Relaxed structures: Ni5LiP

A uniaxial stress strained Ni5LiP along [110]. Positive strain is tensile. Indices refer to the conventional cell of the ordered crystal (P4/mmm). The atoms and the rest of the lattice relaxed, so that the only stress is the imposed one.

Ni5LiP (P4/mmm), spin-polarized, relaxed in r2SCAN:
{"group": "P4/mmm", "cell": {"a": 3.535, "c": 6.195}, "sites": [["Li", "1c", 0.5, 0.5, 0], ["Ni", "1a", 0, 0, 0], ["Ni", "4i", 0, 0.5, 0.2869], ["P", "1b", 0, 0, 0.5]]}

Ni5LiP (P4/mmm), spin-polarized, relaxed in PBEsol:
{"group": "P4/mmm", "cell": {"a": 3.529, "c": 6.151}, "sites": [["Li", "1c", 0.5, 0.5, 0], ["Ni", "1a", 0, 0, 0], ["Ni", "4i", 0, 0.5, 0.2871], ["P", "1b", 0, 0, 0.5]]}

Ni5LiP (P4/mmm), spin-polarized, relaxed in r2SCAN+rVV10:
{"group": "P4/mmm", "cell": {"a": 3.524, "c": 6.173}, "sites": [["Li", "1c", 0.5, 0.5, 0], ["Ni", "1a", 0, 0, 0], ["Ni", "4i", 0, 0.5, 0.2861], ["P", "1b", 0, 0, 0.5]]}

Ni5LiP (P4/mmm), spin-polarized, relaxed in HSE06 (doubtful: the cells may be in different spin or electronic states, so their differences needn't come from the stated change):
{"group": "P4/mmm", "cell": {"a": 3.53, "c": 6.292}, "sites": [["Li", "1c", 0.5, 0.5, 0], ["Ni", "1a", 0, 0, 0], ["Ni", "4i", 0, 0.5, 0.2896], ["P", "1b", 0, 0, 0.5]]}

Ni5LiP (P4/mmm), +1.5% uniaxial strain along [110], spin-polarized, relaxed in r2SCAN:
{"group": "Cmmm", "cell": {"a": 5.002, "b": 5.075, "c": 6.134}, "sites": [["Li", "2b", 0, 0.5, 0], ["Ni", "2a", 0, 0, 0], ["Ni", "8m", 0.25, 0.25, 0.2869], ["P", "2d", 0, 0, 0.5]]}

Ni5LiP (P4/mmm), +1.5% uniaxial strain along [110], spin-polarized, relaxed in PBEsol:
{"group": "Cmmm", "cell": {"a": 4.995, "b": 5.066, "c": 6.083}, "sites": [["Li", "2b", 0, 0.5, 0], ["Ni", "2a", 0, 0, 0], ["Ni", "8m", 0.25, 0.25, 0.2867], ["P", "2d", 0, 0, 0.5]]}

Ni5LiP (P4/mmm), +1.5% uniaxial strain along [110], spin-polarized, relaxed in r2SCAN+rVV10:
{"group": "Cmmm", "cell": {"a": 4.988, "b": 5.059, "c": 6.111}, "sites": [["Li", "2b", 0, 0.5, 0], ["Ni", "2a", 0, 0, 0], ["Ni", "8m", 0.25, 0.25, 0.2862], ["P", "2d", 0, 0, 0.5]]}

Ni5LiP (P4/mmm), +3% uniaxial strain along [110], spin-polarized, relaxed in r2SCAN:
{"group": "Cmmm", "cell": {"a": 5.008, "b": 5.15, "c": 6.066}, "sites": [["Li", "2b", 0, 0.5, 0], ["Ni", "2a", 0, 0, 0], ["Ni", "8m", 0.25, 0.25, 0.2866], ["P", "2d", 0, 0, 0.5]]}

Ni5LiP (P4/mmm), +3% uniaxial strain along [110], spin-polarized, relaxed in PBEsol:
{"group": "Cmmm", "cell": {"a": 5.004, "b": 5.141, "c": 6.004}, "sites": [["Li", "2b", 0, 0.5, 0], ["Ni", "2a", 0, 0, 0], ["Ni", "8m", 0.25, 0.25, 0.286], ["P", "2d", 0, 0, 0.5]]}

Ni5LiP (P4/mmm), +3% uniaxial strain along [110], spin-polarized, relaxed in r2SCAN+rVV10:
{"group": "Cmmm", "cell": {"a": 4.994, "b": 5.134, "c": 6.041}, "sites": [["Li", "2b", 0, 0.5, 0], ["Ni", "2a", 0, 0, 0], ["Ni", "8m", 0.25, 0.25, 0.2859], ["P", "2d", 0, 0, 0.5]]}

Ni5LiP (P4/mmm), +3% uniaxial strain along [110], spin-polarized, relaxed in HSE06 (doubtful: the cells may be in different spin or electronic states, so their differences needn't come from the stated change):
{"group": "Cmmm", "cell": {"a": 4.998, "b": 5.141, "c": 6.229}, "sites": [["Li", "2b", 0, 0.5, 0], ["Ni", "2a", 0, 0, 0], ["Ni", "8m", 0.25, 0.25, 0.2925], ["P", "2d", 0, 0, 0.5]]}

Ni5LiP (P4/mmm), +4.5% uniaxial strain along [110], spin-polarized, relaxed in r2SCAN:
{"group": "Cmmm", "cell": {"a": 5.018, "b": 5.225, "c": 5.984}, "sites": [["Li", "2b", 0, 0.5, 0], ["Ni", "2a", 0, 0, 0], ["Ni", "8m", 0.25, 0.25, 0.2859], ["P", "2d", 0, 0, 0.5]]}

Ni5LiP (P4/mmm), +4.5% uniaxial strain along [110], spin-polarized, relaxed in PBEsol:
{"group": "Cmmm", "cell": {"a": 5.018, "b": 5.216, "c": 5.914}, "sites": [["Li", "2b", 0, 0.5, 0], ["Ni", "2a", 0, 0, 0], ["Ni", "8m", 0.25, 0.25, 0.285], ["P", "2d", 0, 0, 0.5]]}

Ni5LiP (P4/mmm), +4.5% uniaxial strain along [110], spin-polarized, relaxed in r2SCAN+rVV10:
{"group": "Cmmm", "cell": {"a": 5.005, "b": 5.208, "c": 5.958}, "sites": [["Li", "2b", 0, 0.5, 0], ["Ni", "2a", 0, 0, 0], ["Ni", "8m", 0.25, 0.25, 0.2852], ["P", "2d", 0, 0, 0.5]]}

Ni5LiP (P4/mmm), +4.5% uniaxial strain along [110], spin-polarized, relaxed in HSE06 (doubtful: the cells may be in different spin or electronic states, so their differences needn't come from the stated change):
{"group": "Cmmm", "cell": {"a": 5.022, "b": 5.216, "c": 6.131}, "sites": [["Li", "2b", 0, 0.5, 0], ["Ni", "2a", 0, 0, 0], ["Ni", "8m", 0.25, 0.25, 0.294], ["P", "2d", 0, 0, 0.5]]}

Ni5LiP (P4/mmm), +4.5% uniaxial strain along [110], other dimensions held, spin-polarized, relaxed in r2SCAN:
{"group": "Cmmm", "cell": {"a": 5.0, "b": 5.225, "c": 6.195}, "sites": [["Li", "2b", 0, 0.5, 0], ["Ni", "2a", 0, 0, 0], ["Ni", "8m", 0.25, 0.25, 0.2891], ["P", "2d", 0, 0, 0.5]]}

Ni5LiP (P4/mmm), +4.5% uniaxial strain along [110], other dimensions held, spin-polarized, relaxed in PBEsol:
{"group": "Cmmm", "cell": {"a": 4.991, "b": 5.216, "c": 6.151}, "sites": [["Li", "2b", 0, 0.5, 0], ["Ni", "2a", 0, 0, 0], ["Ni", "8m", 0.25, 0.25, 0.2889], ["P", "2d", 0, 0, 0.5]]}

Ni5LiP (P4/mmm), +4.5% uniaxial strain along [110], other dimensions held, spin-polarized, relaxed in r2SCAN+rVV10:
{"group": "Cmmm", "cell": {"a": 4.984, "b": 5.208, "c": 6.173}, "sites": [["Li", "2b", 0, 0.5, 0], ["Ni", "2a", 0, 0, 0], ["Ni", "8m", 0.25, 0.25, 0.2884], ["P", "2d", 0, 0, 0.5]]}
